Relaxed structures from a DFT study of the reaction Cl* + H* → HCl(g) (recombinative desorption) at neighbouring atoms of two dimers in one row (Ge-Cl and Ge-H) on otherwise clean Si(001)-2×1

They can include metastable forms and reference structures, such as a clean host or a free molecule. Learned potentials proposed many of the starting structures, and made any amorphous part.

A slab (ClGe2H33Si110), relaxed in r2SCAN+rVV10 with the first 64 atoms held:
146
Lattice="15.3748 0 0 0 15.3748 0 0 0 22.5" pbc="T T F"
H 1.922 0.789 6
H 5.766 0.789 6
H 9.609 0.789 6
H 13.453 0.789 6
H 1.922 3.055 6
H 5.766 3.055 6
H 9.609 3.055 6
H 13.453 3.055 6
H 1.922 4.633 6
H 5.766 4.633 6
H 9.609 4.633 6
H 13.453 4.633 6
H 1.922 6.899 6
H 5.766 6.899 6
H 9.609 6.899 6
H 13.453 6.899 6
H 1.922 8.476 6
H 5.766 8.476 6
H 9.609 8.476 6
H 13.453 8.476 6
H 1.922 10.742 6
H 5.766 10.742 6
H 9.609 10.742 6
H 13.453 10.742 6
H 1.922 12.32 6
H 5.766 12.32 6
H 9.609 12.32 6
H 13.453 12.32 6
H 1.922 14.586 6
H 5.766 14.586 6
H 9.609 14.586 6
H 13.453 14.586 6
Si 1.922 1.922 6.968
Si 5.766 1.922 6.968
Si 9.609 1.922 6.968
Si 13.453 1.922 6.968
Si 1.922 5.766 6.968
Si 5.766 5.766 6.968
Si 9.609 5.766 6.968
Si 13.453 5.766 6.968
Si 1.922 9.609 6.968
Si 5.766 9.609 6.968
Si 9.609 9.609 6.968
Si 13.453 9.609 6.968
Si 1.922 13.453 6.968
Si 5.766 13.453 6.968
Si 9.609 13.453 6.968
Si 13.453 13.453 6.968
Si 0 1.922 8.327
Si 3.844 1.922 8.327
Si 7.687 1.922 8.327
Si 11.531 1.922 8.327
Si 0 5.766 8.327
Si 3.844 5.766 8.327
Si 7.687 5.766 8.327
Si 11.531 5.766 8.327
Si 0 9.609 8.327
Si 3.844 9.609 8.327
Si 7.687 9.609 8.327
Si 11.531 9.609 8.327
Si 0 13.453 8.327
Si 3.844 13.453 8.327
Si 7.687 13.453 8.327
Si 11.531 13.453 8.327
Si 3.899 0.003 9.674
Si 11.59 -0.001 9.683
Si 15.359 0.002 9.679
Si 3.86 3.843 9.687
Si 7.627 3.845 9.688
Si 11.543 3.841 9.688
Si 15.31 3.843 9.681
Si 3.907 7.685 9.678
Si 7.679 7.693 9.698
Si 11.589 7.69 9.69
Si 15.363 7.685 9.683
Si 3.86 11.532 9.681
Si 7.63 11.529 9.684
Si 11.554 11.53 9.681
Si 15.316 11.531 9.678
Si 7.667 15.373 9.684
Si 1.949 0.003 10.938
Si 9.634 0 10.947
Si 1.889 3.846 10.941
Si 1.957 7.683 10.941
Si 1.893 11.529 10.939
Si 9.591 11.512 10.942
Si 9.58 3.853 10.955
Si 9.646 7.694 10.978
Si 5.78 0.016 11.126
Si 13.483 0.009 11.132
Si 13.424 3.844 11.138
Si 5.736 3.851 11.144
Si 5.787 7.676 11.137
Si 13.487 7.675 11.134
Si 5.737 11.527 11.134
Si 13.432 11.527 11.133
Si 1.917 1.923 12.266
Si 9.605 1.919 12.279
Si 1.922 5.764 12.274
Si 9.595 5.763 12.293
Si 1.923 9.608 12.265
Si 9.604 9.632 12.313
Si 9.611 13.434 12.252
Si 1.917 13.454 12.259
Si 5.757 1.926 12.549
Si 13.451 1.924 12.549
Si 5.738 9.6 12.534
Si 13.47 9.6 12.531
Si 5.725 13.468 12.516
Si 13.473 13.459 12.525
Si 5.773 5.765 12.565
Si 13.445 5.758 12.551
Si 7.755 13.464 13.736
Si 3.729 1.819 13.801
Si 11.423 1.827 13.804
Si 0.102 2.03 13.804
Si 7.777 2.058 13.817
Si 0.099 5.655 13.802
Si 7.807 5.678 13.798
Si 3.74 5.876 13.81
Si 11.425 5.876 13.813
Si 11.478 9.442 13.822
Si 3.73 9.494 13.808
Si 7.758 9.583 13.764
Si 0.11 9.71 13.795
Si 0.109 13.347 13.798
Si 3.722 13.567 13.801
Si 11.449 13.566 13.766
Si 0.99 0.003 14.536
Si 8.699 0.06 14.53
Si 2.848 3.85 14.54
Si 10.524 3.856 14.533
Si 0.99 7.68 14.535
Si 2.849 11.529 14.53
Si 10.758 11.5 14.549
Ge 8.481 7.654 14.993
Ge 8.373 11.531 14.997
Si 8.305 3.866 15.247
Si 10.921 15.369 15.248
Si 3.213 0.006 15.265
Si 0.623 3.844 15.263
Si 3.209 7.685 15.271
Si 10.958 7.663 15.322
Si 0.624 11.528 15.254
H 8.019 11.575 16.483
Cl 7.47 7.723 16.944

A slab (ClGe2H33Si110), relaxed in r2SCAN+rVV10 with the first 64 atoms held:
146
Lattice="15.3748 0 0 0 15.3748 0 0 0 25" pbc="T T F"
H 1.922 0.789 6
H 5.766 0.789 6
H 9.609 0.789 6
H 13.453 0.789 6
H 1.922 3.055 6
H 5.766 3.055 6
H 9.609 3.055 6
H 13.453 3.055 6
H 1.922 4.633 6
H 5.766 4.633 6
H 9.609 4.633 6
H 13.453 4.633 6
H 1.922 6.899 6
H 5.766 6.899 6
H 9.609 6.899 6
H 13.453 6.899 6
H 1.922 8.476 6
H 5.766 8.476 6
H 9.609 8.476 6
H 13.453 8.476 6
H 1.922 10.742 6
H 5.766 10.742 6
H 9.609 10.742 6
H 13.453 10.742 6
H 1.922 12.32 6
H 5.766 12.32 6
H 9.609 12.32 6
H 13.453 12.32 6
H 1.922 14.586 6
H 5.766 14.586 6
H 9.609 14.586 6
H 13.453 14.586 6
Si 1.922 1.922 6.968
Si 5.766 1.922 6.968
Si 9.609 1.922 6.968
Si 13.453 1.922 6.968
Si 1.922 5.766 6.968
Si 5.766 5.766 6.968
Si 9.609 5.766 6.968
Si 13.453 5.766 6.968
Si 1.922 9.609 6.968
Si 5.766 9.609 6.968
Si 9.609 9.609 6.968
Si 13.453 9.609 6.968
Si 1.922 13.453 6.968
Si 5.766 13.453 6.968
Si 9.609 13.453 6.968
Si 13.453 13.453 6.968
Si 0 1.922 8.327
Si 3.844 1.922 8.327
Si 7.687 1.922 8.327
Si 11.531 1.922 8.327
Si 0 5.766 8.327
Si 3.844 5.766 8.327
Si 7.687 5.766 8.327
Si 11.531 5.766 8.327
Si 0 9.609 8.327
Si 3.844 9.609 8.327
Si 7.687 9.609 8.327
Si 11.531 9.609 8.327
Si 0 13.453 8.327
Si 3.844 13.453 8.327
Si 7.687 13.453 8.327
Si 11.531 13.453 8.327
Si 3.899 0.003 9.674
Si 11.59 -0.001 9.683
Si 15.358 0.002 9.68
Si 3.86 3.843 9.686
Si 7.627 3.845 9.688
Si 11.544 3.841 9.688
Si 15.31 3.843 9.682
Si 3.907 7.685 9.678
Si 7.678 7.693 9.698
Si 11.59 7.69 9.69
Si 15.363 7.685 9.683
Si 3.86 11.532 9.681
Si 7.63 11.529 9.684
Si 11.554 11.53 9.681
Si 15.315 11.531 9.678
Si 7.667 15.372 9.684
Si 1.949 0.003 10.937
Si 9.634 -0.001 10.948
Si 1.889 3.846 10.94
Si 1.956 7.683 10.941
Si 1.893 11.529 10.938
Si 9.591 11.512 10.941
Si 9.581 3.851 10.954
Si 9.647 7.692 10.977
Si 5.78 0.016 11.125
Si 13.483 0.01 11.132
Si 13.424 3.844 11.139
Si 5.736 3.851 11.144
Si 5.786 7.676 11.136
Si 13.486 7.675 11.135
Si 5.737 11.527 11.134
Si 13.432 11.527 11.133
Si 1.919 1.923 12.266
Si 9.604 1.917 12.278
Si 1.923 5.764 12.274
Si 9.593 5.762 12.293
Si 1.922 9.607 12.265
Si 9.603 9.63 12.311
Si 9.611 13.432 12.254
Si 1.918 13.454 12.258
Si 5.757 1.926 12.548
Si 5.737 9.601 12.533
Si 13.47 9.6 12.531
Si 5.725 13.468 12.515
Si 13.473 13.459 12.525
Si 13.451 1.924 12.55
Si 5.772 5.765 12.564
Si 13.445 5.759 12.552
Si 7.754 13.465 13.736
Si 3.73 1.82 13.802
Si 11.422 1.828 13.804
Si 0.104 2.031 13.803
Si 7.775 2.058 13.816
Si 0.1 5.655 13.801
Si 7.806 5.678 13.798
Si 3.74 5.877 13.81
Si 11.424 5.878 13.814
Si 11.476 9.445 13.82
Si 3.729 9.495 13.808
Si 7.758 9.584 13.762
Si 0.11 9.71 13.795
Si 0.11 13.347 13.797
Si 3.722 13.567 13.801
Si 11.449 13.569 13.768
Si 0.991 0.004 14.535
Si 8.694 0.061 14.534
Si 2.85 3.851 14.542
Si 10.52 3.858 14.53
Si 0.99 7.68 14.536
Si 2.848 11.529 14.531
Si 10.757 11.503 14.547
Ge 8.479 7.655 14.991
Ge 8.372 11.532 14.996
Si 8.301 3.866 15.248
Si 10.916 15.371 15.248
Si 3.213 0.006 15.265
Si 0.625 3.844 15.263
Si 3.209 7.685 15.271
Si 10.955 7.666 15.321
Si 0.623 11.529 15.254
H 8.019 11.574 16.483
Cl 7.466 7.723 16.942

A slab (ClGe2H35Si110), relaxed in r2SCAN+rVV10 with the first 64 atoms held:
148
Lattice="15.3748 0 0 0 15.3748 0 0 0 25" pbc="T T F"
H 1.922 0.789 6
H 5.766 0.789 6
H 9.609 0.789 6
H 13.453 0.789 6
H 1.922 3.055 6
H 5.766 3.055 6
H 9.609 3.055 6
H 13.453 3.055 6
H 1.922 4.633 6
H 5.766 4.633 6
H 9.609 4.633 6
H 13.453 4.633 6
H 1.922 6.899 6
H 5.766 6.899 6
H 9.609 6.899 6
H 13.453 6.899 6
H 1.922 8.476 6
H 5.766 8.476 6
H 9.609 8.476 6
H 13.453 8.476 6
H 1.922 10.742 6
H 5.766 10.742 6
H 9.609 10.742 6
H 13.453 10.742 6
H 1.922 12.32 6
H 5.766 12.32 6
H 9.609 12.32 6
H 13.453 12.32 6
H 1.922 14.586 6
H 5.766 14.586 6
H 9.609 14.586 6
H 13.453 14.586 6
Si 1.922 1.922 6.968
Si 5.766 1.922 6.968
Si 9.609 1.922 6.968
Si 13.453 1.922 6.968
Si 1.922 5.766 6.968
Si 5.766 5.766 6.968
Si 9.609 5.766 6.968
Si 13.453 5.766 6.968
Si 1.922 9.609 6.968
Si 5.766 9.609 6.968
Si 9.609 9.609 6.968
Si 13.453 9.609 6.968
Si 1.922 13.453 6.968
Si 5.766 13.453 6.968
Si 9.609 13.453 6.968
Si 13.453 13.453 6.968
Si 0 1.922 8.327
Si 3.844 1.922 8.327
Si 7.687 1.922 8.327
Si 11.531 1.922 8.327
Si 0 5.766 8.327
Si 3.844 5.766 8.327
Si 7.687 5.766 8.327
Si 11.531 5.766 8.327
Si 0 9.609 8.327
Si 3.844 9.609 8.327
Si 7.687 9.609 8.327
Si 11.531 9.609 8.327
Si 0 13.453 8.327
Si 3.844 13.453 8.327
Si 7.687 13.453 8.327
Si 11.531 13.453 8.327
Si 3.902 0.002 9.678
Si 7.674 0.002 9.688
Si 11.589 -0.001 9.687
Si 15.354 0 9.687
Si 3.862 3.842 9.685
Si 7.63 3.845 9.688
Si 11.546 3.842 9.686
Si 15.316 3.841 9.678
Si 3.903 7.685 9.679
Si 7.664 7.688 9.683
Si 11.582 7.689 9.687
Si 15.356 7.687 9.685
Si 3.861 11.532 9.683
Si 7.637 11.529 9.686
Si 11.556 11.531 9.681
Si 15.316 11.533 9.678
Si 1.95 0.001 10.939
Si 1.893 3.842 10.94
Si 1.951 7.686 10.941
Si 9.623 7.699 10.949
Si 1.893 11.532 10.94
Si 9.596 11.522 10.946
Si 9.585 3.849 10.957
Si 9.637 15.37 10.959
Si 5.788 0.009 11.131
Si 5.737 3.843 11.142
Si 13.43 3.833 11.13
Si 5.785 7.68 11.136
Si 13.475 7.688 11.137
Si 5.741 11.533 11.133
Si 13.435 11.538 11.134
Si 13.477 15.372 11.146
Si 1.921 1.921 12.267
Si 9.607 1.923 12.29
Si 1.924 5.764 12.268
Si 9.58 5.779 12.269
Si 1.922 9.609 12.266
Si 9.613 9.611 12.278
Si 9.64 13.44 12.266
Si 1.92 13.454 12.266
Si 13.47 5.753 12.527
Si 5.748 9.61 12.532
Si 13.461 9.615 12.535
Si 5.749 13.463 12.53
Si 5.763 1.922 12.554
Si 13.453 1.921 12.554
Si 5.764 5.76 12.553
Si 13.445 13.453 12.556
Si 7.782 9.638 13.749
Si 7.789 13.445 13.748
Si 3.734 1.816 13.805
Si 11.432 1.809 13.827
Si 0.107 2.026 13.804
Si 7.783 2.039 13.826
Si 0.108 5.652 13.801
Si 7.796 5.657 13.791
Si 11.436 5.79 13.757
Si 3.738 5.871 13.806
Si 3.734 9.5 13.803
Si 11.432 9.612 13.775
Si 0.106 9.718 13.797
Si 0.103 13.345 13.8
Si 11.411 13.505 13.803
Si 3.733 13.566 13.802
Si 8.72 0.044 14.543
Si 2.85 3.845 14.542
Si 10.488 3.809 14.548
Si 0.989 7.686 14.528
Si 2.854 11.532 14.533
Si 0.99 15.371 14.539
Ge 8.387 7.665 14.954
Si 10.84 7.692 15.005
Ge 8.434 11.539 15.047
Si 10.876 11.546 15
Si 10.935 15.348 15.244
Si 3.214 0.002 15.265
Si 0.624 3.84 15.265
Si 8.273 3.857 15.265
Si 3.21 7.686 15.261
Si 0.63 11.531 15.257
H 11.354 7.667 16.402
H 11.404 11.528 16.395
H 7.843 11.559 16.46
Cl 7.6 7.73 16.994

A slab (ClGe2H33Si110), relaxed in r2SCAN+rVV10 with the first 64 atoms held:
146
Lattice="15.3748 0 0 0 15.3748 0 0 0 25" pbc="T T F"
H 1.922 0.789 6
H 5.766 0.789 6
H 9.609 0.789 6
H 13.453 0.789 6
H 1.922 3.055 6
H 5.766 3.055 6
H 9.609 3.055 6
H 13.453 3.055 6
H 1.922 4.633 6
H 5.766 4.633 6
H 9.609 4.633 6
H 13.453 4.633 6
H 1.922 6.899 6
H 5.766 6.899 6
H 9.609 6.899 6
H 13.453 6.899 6
H 1.922 8.476 6
H 5.766 8.476 6
H 9.609 8.476 6
H 13.453 8.476 6
H 1.922 10.742 6
H 5.766 10.742 6
H 9.609 10.742 6
H 13.453 10.742 6
H 1.922 12.32 6
H 5.766 12.32 6
H 9.609 12.32 6
H 13.453 12.32 6
H 1.922 14.586 6
H 5.766 14.586 6
H 9.609 14.586 6
H 13.453 14.586 6
Si 1.922 1.922 6.968
Si 5.766 1.922 6.968
Si 9.609 1.922 6.968
Si 13.453 1.922 6.968
Si 1.922 5.766 6.968
Si 5.766 5.766 6.968
Si 9.609 5.766 6.968
Si 13.453 5.766 6.968
Si 1.922 9.609 6.968
Si 5.766 9.609 6.968
Si 9.609 9.609 6.968
Si 13.453 9.609 6.968
Si 1.922 13.453 6.968
Si 5.766 13.453 6.968
Si 9.609 13.453 6.968
Si 13.453 13.453 6.968
Si 0 1.922 8.327
Si 3.844 1.922 8.327
Si 7.687 1.922 8.327
Si 11.531 1.922 8.327
Si 0 5.766 8.327
Si 3.844 5.766 8.327
Si 7.687 5.766 8.327
Si 11.531 5.766 8.327
Si 0 9.609 8.327
Si 3.844 9.609 8.327
Si 7.687 9.609 8.327
Si 11.531 9.609 8.327
Si 0 13.453 8.327
Si 3.844 13.453 8.327
Si 7.687 13.453 8.327
Si 11.531 13.453 8.327
Si 3.901 0.003 9.677
Si 7.671 0.001 9.686
Si 11.587 -0.001 9.687
Si 15.355 0.001 9.685
Si 3.861 3.842 9.684
Si 7.627 3.846 9.686
Si 11.545 3.842 9.685
Si 15.317 3.842 9.677
Si 3.903 7.685 9.678
Si 7.666 7.688 9.686
Si 11.581 7.689 9.689
Si 15.358 7.687 9.684
Si 3.862 11.532 9.682
Si 7.64 11.527 9.69
Si 11.555 11.53 9.683
Si 15.318 11.533 9.678
Si 1.95 0.001 10.939
Si 1.892 3.842 10.94
Si 1.951 7.686 10.941
Si 1.895 11.532 10.939
Si 9.583 3.845 10.953
Si 9.625 7.693 10.959
Si 9.601 11.517 10.958
Si 9.633 15.368 10.956
Si 5.786 0.011 11.129
Si 13.477 0.001 11.143
Si 5.735 3.843 11.141
Si 13.431 3.833 11.128
Si 5.784 7.68 11.136
Si 13.477 7.688 11.135
Si 5.741 11.534 11.133
Si 13.436 11.54 11.133
Si 1.92 1.921 12.267
Si 9.605 1.919 12.282
Si 1.924 5.764 12.268
Si 9.575 5.77 12.275
Si 1.924 9.609 12.266
Si 9.608 9.604 12.298
Si 9.637 13.439 12.27
Si 1.92 13.454 12.266
Si 13.477 5.754 12.525
Si 5.742 9.609 12.53
Si 13.475 9.615 12.531
Si 5.746 13.467 12.527
Si 5.763 1.923 12.553
Si 13.454 1.924 12.551
Si 5.76 5.758 12.552
Si 13.452 13.457 12.551
Si 7.782 13.451 13.748
Si 3.733 1.817 13.804
Si 11.428 1.82 13.812
Si 0.107 2.03 13.805
Si 7.784 2.045 13.821
Si 7.789 5.645 13.791
Si 0.112 5.652 13.803
Si 11.447 5.792 13.758
Si 3.736 5.873 13.806
Si 3.733 9.5 13.804
Si 7.767 9.638 13.757
Si 11.459 9.616 13.782
Si 0.113 9.721 13.799
Si 0.106 13.347 13.8
Si 11.423 13.528 13.797
Si 3.732 13.568 13.802
Si 0.989 0 14.539
Si 8.72 0.05 14.536
Si 2.85 3.846 14.542
Si 10.49 3.819 14.542
Si 0.989 7.687 14.531
Si 2.855 11.534 14.534
Ge 8.367 7.658 14.949
Si 10.86 11.559 14.936
Si 10.821 7.692 14.963
Ge 8.426 11.543 15.044
Si 10.933 15.365 15.238
Si 3.213 0.004 15.265
Si 0.625 3.841 15.269
Si 8.277 3.854 15.272
Si 3.209 7.687 15.264
Si 0.632 11.534 15.26
H 7.859 11.568 16.465
Cl 7.572 7.71 16.986
